Relaxed point defects in Cu2HgSnSe4 (I-42m)

Each is one defect in a periodic cell, named by the atoms that it adds and removes. Nearby atoms may have rearranged, and its site needn't be the most stable one. Unless it was free, the lattice is the bulk crystal's, which may come from another functional.

One Cu vacancy (Cu11Hg6Se24Sn6), relaxed in r2SCAN+rVV10:
47
Lattice="2.9173 -8.7519 -5.7081 2.9173 8.7519 -5.7081 11.6692 5.8346 0" pbc="T T T"
Hg 5.917 0.084 -11.356
Se 10.168 4.346 -9.792
Se 16.008 4.355 -9.806
Se 7.304 1.607 -9.733
Cu 5.834 -2.908 -8.575
Cu 8.715 0.041 -8.622
Cu 11.66 2.923 -8.543
Cu 8.719 5.809 -8.498
Cu 14.625 5.855 -8.493
Se 4.526 1.443 -7.398
Se 7.145 4.4 -7.393
Se 4.429 -4.406 -7.308
Se 7.262 -1.416 -7.336
Se 13.074 -1.414 -7.304
Se 10.224 1.425 -7.32
Se 13.109 4.405 -7.308
Se 10.257 7.249 -7.33
Se 13.103 10.239 -7.326
Hg 2.999 2.829 -5.781
Hg 8.664 2.998 -5.777
Sn 5.832 -5.864 -5.687
Hg 8.748 -2.917 -5.713
Sn 5.793 -0.01 -5.73
Sn 11.665 0.043 -5.685
Sn 5.851 5.84 -5.738
Sn 11.674 5.828 -5.7
Hg 8.753 8.751 -5.706
Sn 11.689 11.663 -5.709
Hg 14.513 2.831 -5.632
Se 4.408 -1.438 -4.087
Se 10.263 -1.44 -4.089
Se 7.257 1.399 -4.118
Se 4.408 4.422 -4.117
Se 10.234 4.405 -4.099
Se 7.244 7.261 -4.083
Se 13.091 7.278 -4.098
Se 10.25 10.257 -4.079
Se 13.107 1.319 -4.016
Cu 2.902 -0.007 -2.86
Cu 8.766 -0.003 -2.865
Cu 5.834 2.912 -2.895
Cu 11.684 2.887 -2.917
Cu 8.748 5.837 -2.849
Cu 11.668 8.759 -2.823
Se 1.461 -1.488 -1.614
Se 4.339 1.497 -1.632
Se 7.331 4.319 -1.627
